Relaxed structures from a DFT study of interstitial O in amorphous InGaZnO4 (cooled at 270 K/ps)

They can include metastable forms and reference structures, such as a clean host or a free molecule. Learned potentials proposed many of the starting structures, and made any amorphous part.

A periodic cell (Ga24In24O97Zn24, charge -2), relaxed in HSE06:
169
Lattice="12.9061 0 0 0 12.9061 0 0 0 12.9061" pbc="T T T"
O 2.378 6.759 0.033
Zn 2.873 3.129 0.064
Zn 5.717 2.982 0.351
Zn 6.551 7.45 0.446
O 4.269 1.626 0.518
O 4.368 4.304 0.469
O 6.258 12.187 0.581
O 10.223 4.283 0.79
Ga 10.624 10.481 0.755
O 11.316 12.141 0.899
O 7.526 2.76 1.074
In 0.953 5.784 1.199
Zn 10.492 2.368 1.287
O 8.875 10.526 1.314
In 8.111 4.728 1.395
Zn 0.837 2.103 1.532
O 12.01 6.546 1.502
O 4.934 7.235 1.548
In 3.12 8.298 1.513
O 11.571 9.156 1.505
O 1.52 10.103 1.623
O 1.779 3.964 1.732
O 3.982 12.168 2.067
O 9.57 0.933 2.271
O 8.146 7.534 2.28
Ga 4.185 1.212 2.364
Zn 7.723 1.314 2.447
O 12.071 1.8 2.372
Zn 10.925 5.325 2.44
Ga 8.232 9.345 2.54
Zn 5.897 11.814 2.499
Ga 11.217 0.091 2.623
O 2.217 1.179 2.594
In 1.981 11.956 2.576
O 1.56 7.413 2.729
In 0.14 8.964 2.927
O 6.528 10.028 2.911
O 5.928 0.773 3.121
O 6.575 5.151 3.115
Ga 5.118 6.344 3.122
O 12.779 11.884 3.12
O 4.251 2.926 3.196
O 9.151 4.936 3.24
Ga 2.826 4.098 3.305
O 3.766 8.777 3.627
O 3.559 5.726 3.848
Ga 7.844 6.526 3.833
O 12.159 4.911 3.895
Zn 5.906 3.486 3.983
O 11.724 7.742 4.038
O 9.386 9.805 3.965
O 7.661 2.488 4.112
Ga 5.502 9.107 4.142
O 6.162 7.388 4.309
Zn 2.008 1.508 4.631
O 1.72 3.412 4.567
Ga 9.018 3.625 4.63
O 10.662 12.464 4.623
O 2.179 12.344 4.655
In 12.554 3.184 4.942
In 2.522 7.636 4.878
Ga 10.249 8.429 4.851
O 7.679 12.319 4.906
Ga 12.399 6.329 4.998
O 0.901 9.257 4.997
O 10.529 2.742 5.1
O 9.101 7.049 5.053
Ga 9.231 11.34 5.066
In 12.88 12.245 5.122
Ga 6.87 1.21 5.371
O 0.2 1.296 5.675
O 5.498 10.074 5.68
O 1.151 6.333 5.838
Zn 10.107 1.069 5.91
O 5.729 2.884 5.872
O 8.385 4.689 5.98
In 3.658 12.48 6.091
O 5.611 0.057 6.164
O 11.007 9.288 6.308
Ga 6.717 11.347 6.345
O 11.364 6.305 6.51
Ga 12.846 9.607 6.543
O 2.821 1.469 6.57
O 8.214 1.594 6.631
O 8.457 10.53 6.578
Ga 9.554 5.933 6.714
O 3.323 7.841 6.935
Zn 4.157 2.82 6.95
O 0.225 3.77 6.971
Zn 6.803 4.088 7.023
O 12.795 11.406 6.961
O 5.866 5.75 7.222
O 3.01 10.96 7.173
Ga 1.338 5.188 7.325
O 10.069 12.757 7.474
O 8.873 7.372 7.644
In 4.533 9.551 7.569
In 1.086 1.78 7.782
O 3.034 4.7 7.859
Zn 7.074 6.999 7.946
In 9.608 9.342 7.908
O 5.942 11.027 8.062
Ga 8.668 0.772 8.214
Zn 12.032 7.033 8.184
O 0.348 8.813 8.173
O 10.077 4.764 8.256
O 12.011 1.728 8.43
Zn 11.818 3.832 8.456
In 4.349 6.344 8.458
Zn 2.149 8.313 8.487
In 11.839 12.529 8.598
O 5.606 8.132 8.7
O 4.347 2.547 8.851
O 7.198 3.624 8.907
O 0.448 5.809 8.862
Zn 2.281 11.321 8.91
O 7.192 0.283 9.176
O 1.182 12.81 9.152
Ga 9.009 3.695 9.263
O 10.902 8.07 9.291
O 10.944 10.727 9.284
O 9.373 1.92 9.45
O 3.207 9.758 9.445
O 1.606 2.81 9.501
Ga 3.209 3.785 9.615
O 8.483 9.486 9.674
Ga 6.029 11.811 9.694
In 5.996 1.883 9.771
O 2.826 7.104 9.87
O 7.62 6.651 9.95
Zn 9.488 7.018 10.073
O 4.827 5.038 10.177
In 12.374 9.408 10.193
Zn 11.063 1.87 10.408
O 11.652 3.703 10.492
In 6.722 8.533 10.521
O 4.915 0.126 10.584
Ga 9.66 10.467 10.634
O 11.818 0.129 10.808
In 6.881 4.923 10.827
In 1.18 6.246 10.903
Zn 3.719 8.696 10.973
O 6.08 10.529 10.964
O 8.998 4.215 11.06
Zn 0.62 3.406 11.157
O 2.496 4.465 11.244
O 0.708 10.776 11.21
In 0.943 0.162 11.265
O 6.576 2.826 11.478
O 0.175 7.964 11.475
O 5.163 7.556 11.629
O 8.947 11.831 11.57
O 10.335 6.476 11.72
Ga 10.83 4.716 11.893
O 10.748 9.669 11.931
Zn 8.401 2.525 12.092
In 4.111 5.841 12.101
O 10.142 1.857 12.318
O 12.868 5.062 12.252
Zn 10.421 12.893 12.271
O 1.182 1.996 12.448
O 7.59 8.764 12.452
In 7.425 10.802 12.632
O 2.365 12.257 12.593
In 4.44 12.594 12.604
O 3.305 9.492 12.684
Ga 1.785 10.471 12.655
O 7.007 5.594 12.849
In 11.482 7.738 12.818
